Relaxed structures: P63/m Si3N4(0001) on F-43m BeSe(111)B

1 cell of Si3N4(0001) on 4 of BeSe(111)B, with [1-210] along [10-1]; the film is strained by −4.0% and −4.0% in the plane and +2.3% along its normal. The learned potential PET-MAD placed the film on the substrate, for up to three pairs of terminations. DFT then relaxed up to 6 Å on each side of the interface, with the rest of the substrate held and the rest of the film rigid, and the same atoms of each slab alone.

The interface (32 Be, 52 N, 32 Se and 39 Si atoms), relaxed in r2SCAN+rVV10:
155
Lattice="7.291 0 0 -3.6455 6.3142 0 0 0 56" pbc="T T F"
Be 1.823 1.179 7.298
Be 0.113 4.145 7.296
Be 3.534 4.146 7.3
Se -0.087 2.054 7.363
Se 3.734 2.053 7.364
Se -1.821 5.26 7.398
Se 1.824 5.366 7.363
Be 0.005 2.103 9.594
Be 3.645 2.103 9.596
Be 1.826 5.255 9.595
Be -1.821 5.259 9.687
Se 3.654 0 10.382
Se 7.287 0.002 10.382
Se 5.471 3.147 10.382
Se 1.824 3.154 10.388
Be 0 0 12.603
Be 3.646 0 12.603
Be -1.823 3.157 12.603
Be 1.823 3.157 12.603
Se 1.823 1.052 13.347
Se 5.468 1.052 13.347
Se 0 4.209 13.347
Se 3.646 4.209 13.347
Be 1.823 1.052 15.58
Be 5.468 1.052 15.58
Be 0 4.209 15.58
Be 3.646 4.209 15.58
Se 0 2.105 16.324
Se 3.646 2.105 16.324
Se -1.823 5.262 16.324
Se 1.823 5.262 16.324
Be 0 2.105 18.556
Be 3.646 2.105 18.556
Be -1.823 5.262 18.556
Be 1.823 5.262 18.556
Se 0 0 19.3
Se 3.646 0 19.3
Se -1.823 3.157 19.3
Se 1.823 3.157 19.3
Be 0 0 21.533
Be 3.646 0 21.533
Be -1.823 3.157 21.533
Be 1.823 3.157 21.533
Se 1.823 1.052 22.277
Se 5.468 1.052 22.277
Se 0 4.209 22.277
Se 3.646 4.209 22.277
Be 1.839 1.054 24.508
Be 5.472 1.057 24.485
Be -0.015 4.194 24.506
Be 3.636 4.228 24.506
Se 0.006 2.074 25.24
Se 3.675 2.127 25.229
Se 1.785 5.277 25.213
Se -1.826 5.266 25.274
Be 3.683 2.213 27.449
Be 1.71 5.239 27.423
Be 0.072 2.009 27.474
Be -1.849 5.277 27.523
Se 1.828 3.16 28.097
Se 3.543 0.145 28.219
Se -1.647 3.18 28.211
Se 3.537 6.162 28.212
Be 2.025 3.497 30.3
N 5.472 1.095 30.482
Si 4.072 0.133 30.58
Si 6.969 0.27 30.631
N 0.971 1.252 30.608
Si 5.376 2.798 30.577
N 3.831 3.402 30.622
N 0.846 4.838 30.624
N 3.212 0.649 32.018
N -0.996 3.288 32.008
Si 1.702 1.44 32.073
N 1.861 3.144 32.139
Si 0.474 4.14 32.111
N 3.283 5.581 32.082
Si 3.401 3.899 32.172
Si 6.864 0.089 33.588
Si 3.97 0.383 33.558
N 0.946 1.066 33.598
N 5.505 1.086 33.552
Si 5.696 2.757 33.564
N 4.154 3.429 33.628
N 0.51 5.02 33.598
N 3.206 0.832 35.047
Si 1.657 1.512 35.077
N -0.825 3.191 35.053
N 1.868 3.176 35.118
Si 3.409 3.828 35.102
Si 0.537 4.193 35.086
N 3.218 5.508 35.067
Si 6.839 0.04 36.558
Si 3.955 0.452 36.552
N 0.908 1.046 36.555
N 5.514 1.076 36.556
Si -1.536 2.739 36.557
N 4.204 3.412 36.558
N 0.501 5.084 36.553
N 3.185 0.846 38.036
Si 1.633 1.522 38.039
N -0.811 3.211 38.042
N 1.874 3.185 38.04
Si 3.433 3.811 38.042
Si 0.549 4.218 38.037
N 3.238 5.492 38.042
Si 6.839 0.04 39.527
Si 3.955 0.452 39.52
N 0.908 1.046 39.523
N 5.514 1.076 39.525
Si -1.536 2.739 39.526
N 4.204 3.412 39.526
N 0.501 5.084 39.521
N 3.185 0.846 41.005
Si 1.633 1.522 41.008
N -0.811 3.211 41.011
N 1.874 3.185 41.008
Si 3.433 3.811 41.011
Si 0.549 4.218 41.006
N 3.238 5.492 41.011
Si 6.839 0.04 42.495
Si 3.955 0.452 42.489
N 0.908 1.046 42.492
N 5.514 1.076 42.494
Si -1.536 2.739 42.494
N 4.204 3.412 42.495
N 0.501 5.084 42.49
N 3.196 0.86 43.962
Si 1.638 1.518 43.983
N -0.799 3.19 43.964
N 1.872 3.183 43.988
Si 3.431 3.813 43.985
Si 0.544 4.216 43.982
N 3.219 5.49 43.965
Si 6.862 0.066 45.419
Si 3.966 0.417 45.416
N 5.515 1.075 45.399
Si -1.572 2.747 45.418
N 0.981 0.996 45.488
N 4.212 3.506 45.489
N 0.419 5.045 45.486
N 3.329 0.968 46.921
N -0.776 3.022 46.922
N 3.057 5.553 46.923
Si 1.699 1.51 47.021
N 1.872 3.184 46.954
Si 3.409 3.871 47.022
Si 0.506 4.167 47.02
Si 4.089 0.231 48.229
Si 6.959 0.266 48.231
Si 5.499 2.736 48.234
N 1.064 0.998 48.489
N 4.168 3.579 48.493
N 0.372 4.971 48.491
N 5.514 1.077 48.752

The strained slab of P63/m Si3N4(0001) alone (52 N and 39 Si atoms), relaxed in r2SCAN+rVV10:
91
Lattice="7.291 0 0 -3.6455 6.3142 0 0 0 32" pbc="T T F"
N 5.514 1.077 6.752
N 1.055 0.985 7.026
N 4.178 3.575 7.028
N 0.373 4.984 7.027
Si 4.083 0.246 7.275
Si 6.949 0.253 7.277
Si 5.51 2.731 7.277
Si 1.695 1.505 8.494
N 1.869 3.182 8.542
Si 3.408 3.869 8.496
Si 0.504 4.17 8.494
N 3.321 0.956 8.596
N -0.785 3.037 8.597
N 3.071 5.552 8.598
N 0.973 1.003 10.03
N 4.205 3.496 10.032
N 0.429 5.048 10.029
Si 6.858 0.066 10.102
Si 3.967 0.419 10.098
N 5.515 1.077 10.117
Si -1.573 2.745 10.101
Si 1.636 1.517 11.534
N 1.87 3.183 11.534
Si 3.43 3.814 11.538
Si 0.543 4.217 11.534
N 3.196 0.863 11.554
N -0.802 3.191 11.558
N 3.216 5.492 11.56
Si 6.837 0.041 13.034
Si 3.954 0.453 13.027
N 0.907 1.048 13.03
N 5.513 1.077 13.032
Si -1.537 2.74 13.033
N 4.203 3.413 13.033
N 0.5 5.085 13.028
N 3.184 0.847 14.512
Si 1.631 1.523 14.514
N -0.812 3.212 14.518
N 1.873 3.186 14.515
Si 3.432 3.812 14.518
Si 0.548 4.22 14.512
N 3.236 5.493 14.518
Si 6.837 0.041 16.002
Si 3.954 0.453 15.996
N 0.907 1.048 15.999
N 5.513 1.077 16
Si -1.537 2.74 16.001
N 4.203 3.413 16.002
N 0.5 5.085 15.996
N 3.184 0.847 17.48
Si 1.631 1.523 17.483
N -0.812 3.212 17.486
N 1.873 3.186 17.483
Si 3.432 3.812 17.486
Si 0.548 4.22 17.481
N 3.236 5.493 17.486
Si 6.837 0.041 18.971
Si 3.954 0.453 18.964
N 0.907 1.048 18.967
N 5.513 1.077 18.969
Si -1.537 2.74 18.97
N 4.203 3.413 18.97
N 0.5 5.085 18.965
N 3.195 0.861 20.437
N -0.801 3.192 20.44
N 3.218 5.492 20.44
Si 1.637 1.519 20.459
N 1.871 3.185 20.463
Si 3.43 3.814 20.46
Si 0.543 4.217 20.457
Si 6.861 0.067 21.895
Si 3.965 0.418 21.892
N 5.514 1.077 21.875
Si -1.573 2.748 21.893
N 0.98 0.997 21.963
N 4.211 3.507 21.965
N 0.418 5.047 21.961
N 3.328 0.969 23.396
N -0.777 3.023 23.397
N 1.871 3.185 23.429
N 3.056 5.554 23.398
Si 1.698 1.511 23.496
Si 3.408 3.872 23.498
Si 0.505 4.168 23.495
Si 4.088 0.233 24.705
Si 6.958 0.267 24.706
Si 5.498 2.737 24.709
N 1.063 0.999 24.964
N 4.167 3.581 24.968
N 0.371 4.972 24.966
N 5.513 1.078 25.227
